Relaxed structures: I41/amd NbBO4(110) on Cmcm TlI(111)

4 cells of NbBO4(110) on 2 of TlI(111), with [1-10] along [11-2]; the film is strained by −1.1% and −3.0% in the plane and +2.3% along its normal. The learned potential PET-MAD placed the film on the substrate, for up to three pairs of terminations. DFT then relaxed up to 6 Å on each side of the interface, with the rest of the substrate held and the rest of the film rigid, and the same atoms of each slab alone.

The interface (32 B, 24 I, 32 Nb, 128 O and 24 Tl atoms), relaxed in r2SCAN+rVV10:
240
Lattice="-5.2786 6.7751 0 -8.3695 -6.7751 0 0 0 51.2" pbc="T T F"
Tl -7.392 -5.753 6.818
I -6.997 -2.335 6.779
Tl -5.847 1.022 6.818
I -5.452 4.44 6.779
I -9.033 1.631 7.56
I -2.209 1.631 7.56
Tl -10.075 -1.714 7.667
Tl -3.251 -1.714 7.667
Tl -5.905 -2.988 9.941
Tl -4.359 3.787 9.941
I -12.337 0.483 10.111
I -5.513 0.483 10.111
I -9.043 -2.26 10.848
I -7.498 4.515 10.848
Tl -8.68 1.218 10.959
Tl -1.855 1.218 10.959
Tl -11.189 -0.213 13.356
Tl -4.365 -0.213 13.356
I -5.513 -3.515 13.459
I -3.968 3.261 13.459
I -7.493 0.501 14.216
I -0.669 0.501 14.216
Tl -8.641 -2.801 14.319
Tl -7.095 3.974 14.319
Tl -9.644 2.548 16.685
Tl -2.82 2.548 16.685
I -10.792 -0.754 16.788
I -3.968 -0.754 16.788
I -7.493 -3.514 17.545
I -5.947 3.261 17.545
Tl -7.095 -0.04 17.648
Tl -0.271 -0.04 17.648
Tl -9.582 -1.481 20.095
Tl -2.77 -1.443 20.094
I -2.344 2.01 20.222
I -9.254 2.005 20.26
I -5.958 -0.749 20.8
I -12.716 -0.705 20.867
Tl -5.553 2.719 20.927
Tl -7.086 -4.028 21.139
Tl -8.113 1.443 23.444
I -2.377 -1.887 23.452
Tl -1.334 1.456 23.601
I -9.267 -1.94 23.678
I -4.47 2.014 23.974
Tl -12.513 -1.325 24.075
Tl -5.63 -1.277 24.164
I -5.783 -4.549 24.633
O -8.287 -4.925 26.749
O -6.602 -1.919 26.813
O -4.104 -1.456 26.753
O -11.289 -0.331 26.773
O -8.781 0.212 26.762
O -2.387 1.376 26.763
O -7.109 3.073 26.765
O -4.603 3.615 26.785
B -9.504 -5.143 27.522
B -5.34 -1.729 27.55
B -10.032 -0.057 27.52
B -5.862 3.335 27.527
Nb -7.399 -3.463 27.673
Nb -3.23 -0.049 27.736
Nb -7.955 1.643 27.732
Nb -12.13 -1.746 27.76
O -9.347 -3.886 28.366
O -5.453 -3.002 28.353
O -10.163 -1.299 28.39
O -5.166 -0.51 28.426
O -1.276 0.393 28.392
O -9.906 1.182 28.389
O -5.991 2.085 28.38
O -5.732 4.575 28.4
O -6.907 -4.765 29.119
O -7.887 -2.142 29.145
O -2.725 -1.38 29.134
O -12.639 -0.423 29.147
O -7.446 0.315 29.136
O -3.718 1.271 29.146
O -8.453 2.96 29.144
O -3.255 3.704 29.146
Nb -9.752 -2.596 29.903
B -7.671 -0.913 29.912
B -12.415 0.802 29.918
Nb -5.589 0.798 29.913
Nb -10.324 2.487 29.896
B -3.488 2.487 29.928
B -8.23 4.181 29.921
Nb -6.138 5.874 29.908
O -8.345 -5.956 30.702
O -4.165 -2.574 30.697
O -8.882 -0.886 30.701
O -6.47 -0.916 30.713
O -11.207 0.786 30.705
O -4.699 2.509 30.71
O -2.278 2.467 30.707
O -7.025 4.167 30.714
O -6.199 -3.456 31.357
O -8.612 -3.424 31.365
O -10.927 -1.759 31.358
O -2.015 -0.07 31.359
O -4.428 -0.035 31.363
O -6.746 1.627 31.36
O -9.161 1.656 31.36
O -4.976 5.046 31.362
Nb -9.497 -5.134 32.153
B -7.404 -3.44 32.166
B -12.136 -1.747 32.166
Nb -5.313 -1.746 32.153
Nb -10.044 -0.053 32.153
B -3.219 -0.053 32.166
B -7.951 1.641 32.166
Nb -5.86 3.335 32.153
O -7.647 -4.638 32.958
O -7.162 -2.243 32.959
O -3.462 -1.25 32.958
O -11.893 -0.55 32.959
O -8.194 0.444 32.958
O -2.977 1.144 32.959
O -7.709 2.838 32.959
O -4.009 3.831 32.958
O -10.013 -3.791 33.606
O -4.796 -3.09 33.605
O -9.527 -1.396 33.605
O -5.829 -0.403 33.606
O -0.611 0.297 33.605
O -10.56 1.291 33.606
O -5.343 1.991 33.605
O -6.376 4.678 33.606
B -9.771 -2.593 34.398
Nb -7.678 -0.899 34.411
Nb -12.409 0.795 34.411
B -5.586 0.794 34.398
B -10.318 2.488 34.398
Nb -3.493 2.489 34.411
Nb -8.225 4.182 34.411
B -6.133 5.876 34.398
O -6.247 -4.252 35.198
O -10.978 -2.558 35.198
O -8.564 -2.628 35.2
O -2.062 -0.864 35.198
O -6.794 0.829 35.198
O -4.379 0.759 35.2
O -9.111 2.453 35.2
O -4.926 5.841 35.2
O -8.29 -5.169 35.86
O -4.105 -1.781 35.86
O -6.52 -1.712 35.862
O -8.837 -0.087 35.86
O -11.252 -0.018 35.862
O -2.335 1.676 35.862
O -4.652 3.3 35.86
O -7.067 3.37 35.862
Nb -7.405 -3.44 36.649
Nb -12.137 -1.746 36.649
Nb -3.22 -0.053 36.649
Nb -7.952 1.641 36.649
B -9.497 -5.134 36.662
B -5.312 -1.747 36.662
B -10.044 -0.053 36.662
B -5.859 3.335 36.662
O -9.254 -3.937 37.455
O -5.555 -2.944 37.453
O -10.286 -1.25 37.453
O -5.069 -0.55 37.455
O -1.37 0.444 37.453
O -9.801 1.144 37.455
O -6.102 2.138 37.453
O -5.616 4.532 37.455
O -6.888 -4.784 38.101
O -7.921 -2.097 38.102
O -2.704 -1.396 38.101
O -12.653 -0.403 38.102
O -7.435 0.297 38.101
O -3.736 1.291 38.102
O -8.468 2.984 38.102
O -3.25 3.685 38.101
Nb -9.77 -2.593 38.907
B -7.678 -0.899 38.894
B -12.41 0.794 38.894
Nb -5.585 0.795 38.907
Nb -10.317 2.489 38.907
B -3.494 2.488 38.894
B -8.226 4.182 38.894
Nb -6.132 5.876 38.907
O -8.34 -5.961 39.692
O -4.155 -2.574 39.692
O -8.887 -0.88 39.692
O -6.471 -0.918 39.694
O -11.203 0.776 39.694
O -4.702 2.508 39.692
O -2.286 2.47 39.694
O -7.018 4.164 39.694
O -6.198 -3.456 40.348
O -8.61 -3.424 40.348
O -10.929 -1.762 40.348
O -2.013 -0.069 40.348
O -4.425 -0.037 40.348
O -6.745 1.625 40.348
O -9.157 1.657 40.348
O -4.972 5.045 40.348
B -7.404 -3.442 41.13
B -12.136 -1.748 41.13
B -3.219 -0.054 41.13
B -7.951 1.64 41.13
Nb -9.499 -5.132 41.154
Nb -5.314 -1.745 41.154
Nb -10.046 -0.051 41.154
Nb -5.861 3.337 41.154
O -7.618 -4.666 41.911
O -7.194 -2.217 41.912
O -3.433 -1.278 41.911
O -11.925 -0.523 41.912
O -8.165 0.416 41.911
O -3.009 1.171 41.912
O -7.741 2.865 41.912
O -3.98 3.803 41.911
O -9.89 -3.835 42.674
O -4.921 -3.04 42.68
O -9.652 -1.346 42.68
O -5.706 -0.447 42.674
O -0.736 0.347 42.68
O -10.437 1.247 42.674
O -5.468 2.041 42.68
O -6.252 4.634 42.674
Nb -7.678 -0.899 43.326
Nb -12.409 0.794 43.326
Nb -3.493 2.488 43.326
Nb -8.225 4.182 43.326
B -9.772 -2.592 43.548
B -5.588 0.795 43.548
B -10.319 2.489 43.548
B -6.135 5.877 43.548
O -6.284 -4.565 44.307
O -11.016 -2.871 44.307
O -8.526 -2.316 44.306
O -2.099 -1.177 44.307
O -6.831 0.516 44.307
O -4.341 1.072 44.306
O -9.073 2.766 44.306
O -4.888 6.153 44.306

The strained slab of I41/amd NbBO4(110) alone (32 B, 32 Nb and 128 O atoms), relaxed in r2SCAN+rVV10:
192
Lattice="-5.2786 6.7751 0 -8.3695 -6.7751 0 0 0 32" pbc="T T F"
O -6.488 -2.467 7.089
O -4.13 -1.645 7.398
O -11.264 -0.366 7.384
O -8.76 0.159 7.44
O -2.441 1.273 7.409
O -7.085 3.007 7.385
O -8.298 -5.036 7.473
O -4.583 3.56 7.452
B -5.287 -2.271 7.795
B -10.033 -0.071 8.162
B -1.224 1.566 8.189
B -5.866 3.336 8.18
Nb -7.476 -3.582 8.362
Nb -12.138 -1.757 8.383
Nb -3.326 -0.115 8.415
Nb -7.933 1.613 8.394
O -9.441 -3.867 8.949
O -5.765 4.653 8.949
O -5.484 -3.024 8.983
O -5.168 -0.254 8.994
O -9.931 1.218 8.978
O -10.196 -1.262 9.08
O -1.355 0.43 9.134
O -6.025 2.201 9.134
O -7.901 -2.126 9.7
O -6.935 -4.772 9.815
O -2.765 -1.393 9.802
O -12.664 -0.411 9.765
O -7.449 0.328 9.803
O -3.675 1.323 9.808
O -8.48 2.958 9.771
O -3.286 3.754 9.841
Nb -9.757 -2.577 10.549
B -7.64 -0.92 10.541
Nb -6.145 5.875 10.549
B -12.413 0.767 10.582
Nb -5.537 0.826 10.55
Nb -10.313 2.472 10.557
B -3.47 2.507 10.595
B -8.228 4.158 10.572
O -6.424 -0.955 11.307
O -11.179 0.752 11.326
O -7.001 4.149 11.326
O -8.318 -5.99 11.388
O -4.145 -2.612 11.368
O -8.842 -0.91 11.356
O -4.662 2.507 11.407
O -2.248 2.49 11.357
O -6.182 -3.472 12.008
O -8.586 -3.429 11.993
O -10.905 -1.757 12.016
O -2.003 -0.071 12.009
O -4.41 -0.044 12.011
O -9.153 1.645 11.999
O -6.74 1.626 12.017
O -4.961 5.043 12
Nb -9.485 -5.134 12.799
B -7.392 -3.44 12.813
B -12.123 -1.747 12.813
Nb -5.3 -1.746 12.799
Nb -10.032 -0.052 12.799
B -3.207 -0.053 12.813
B -7.939 1.641 12.813
Nb -5.847 3.335 12.799
O -7.635 -4.638 13.604
O -7.149 -2.243 13.605
O -3.45 -1.25 13.604
O -11.881 -0.55 13.605
O -8.181 0.444 13.604
O -2.964 1.144 13.605
O -7.696 2.838 13.605
O -3.997 3.831 13.604
O -10.001 -3.791 14.253
O -4.783 -3.09 14.252
O -9.515 -1.396 14.252
O -5.816 -0.403 14.253
O -0.599 0.297 14.252
O -10.548 1.291 14.253
O -5.33 1.991 14.252
O -6.363 4.678 14.253
B -9.758 -2.593 15.045
B -5.574 0.794 15.045
B -10.305 2.488 15.045
B -6.12 5.876 15.045
Nb -7.665 -0.899 15.057
Nb -12.397 0.795 15.057
Nb -3.48 2.489 15.057
Nb -8.212 4.182 15.057
O -6.234 -4.252 15.845
O -10.966 -2.558 15.845
O -8.551 -2.628 15.846
O -2.049 -0.864 15.845
O -6.781 0.829 15.845
O -4.367 0.759 15.846
O -9.098 2.453 15.846
O -4.914 5.841 15.846
O -8.277 -5.169 16.507
O -4.092 -1.781 16.507
O -6.507 -1.712 16.509
O -8.824 -0.087 16.507
O -11.239 -0.018 16.509
O -2.322 1.676 16.509
O -4.639 3.3 16.507
O -7.054 3.37 16.509
B -9.484 -5.134 17.309
Nb -7.392 -3.44 17.295
Nb -12.124 -1.746 17.295
B -5.299 -1.747 17.309
B -10.031 -0.053 17.309
Nb -3.208 -0.052 17.295
Nb -7.939 1.641 17.295
B -5.846 3.335 17.309
O -9.241 -3.937 18.101
O -5.542 -2.944 18.1
O -10.274 -1.25 18.1
O -5.057 -0.55 18.101
O -1.357 0.444 18.1
O -9.788 1.144 18.101
O -6.089 2.138 18.1
O -5.604 4.532 18.101
O -6.876 -4.784 18.748
O -7.908 -2.097 18.749
O -2.691 -1.396 18.748
O -12.64 -0.403 18.749
O -7.423 0.297 18.748
O -3.724 1.291 18.749
O -8.455 2.985 18.749
O -3.238 3.685 18.748
B -7.666 -0.899 19.541
B -12.398 0.794 19.541
B -3.481 2.488 19.541
B -8.213 4.182 19.541
Nb -9.757 -2.593 19.553
Nb -5.573 0.795 19.553
Nb -10.304 2.489 19.553
Nb -6.12 5.876 19.553
O -8.328 -5.961 20.339
O -4.143 -2.573 20.339
O -8.874 -0.88 20.339
O -6.459 -0.918 20.341
O -11.19 0.776 20.341
O -4.69 2.508 20.339
O -2.274 2.47 20.341
O -7.006 4.164 20.341
O -6.185 -3.456 20.995
O -8.598 -3.424 20.995
O -10.917 -1.762 20.995
O -2 -0.069 20.995
O -4.413 -0.037 20.995
O -6.732 1.625 20.995
O -9.144 1.657 20.995
O -4.96 5.045 20.995
Nb -9.486 -5.132 21.8
B -7.391 -3.442 21.777
B -12.123 -1.748 21.777
Nb -5.301 -1.745 21.8
Nb -10.033 -0.051 21.8
B -3.207 -0.054 21.777
B -7.938 1.64 21.777
Nb -5.848 3.337 21.8
O -7.605 -4.666 22.557
O -7.181 -2.217 22.559
O -3.42 -1.278 22.557
O -11.913 -0.523 22.559
O -8.152 0.416 22.557
O -2.996 1.171 22.559
O -7.728 2.865 22.559
O -3.967 3.803 22.557
O -9.878 -3.835 23.321
O -4.908 -3.04 23.327
O -9.64 -1.346 23.327
O -5.693 -0.447 23.321
O -0.723 0.348 23.327
O -10.425 1.247 23.321
O -5.455 2.041 23.327
O -6.24 4.634 23.321
Nb -7.665 -0.899 23.972
Nb -12.397 0.794 23.972
Nb -3.48 2.488 23.972
Nb -8.212 4.182 23.972
B -9.76 -2.592 24.195
B -5.575 0.795 24.195
B -10.307 2.489 24.195
B -6.122 5.877 24.195
O -6.271 -4.565 24.954
O -11.003 -2.871 24.954
O -8.513 -2.316 24.952
O -2.087 -1.177 24.954
O -6.818 0.516 24.954
O -4.329 1.072 24.952
O -9.06 2.766 24.952
O -4.875 6.153 24.952
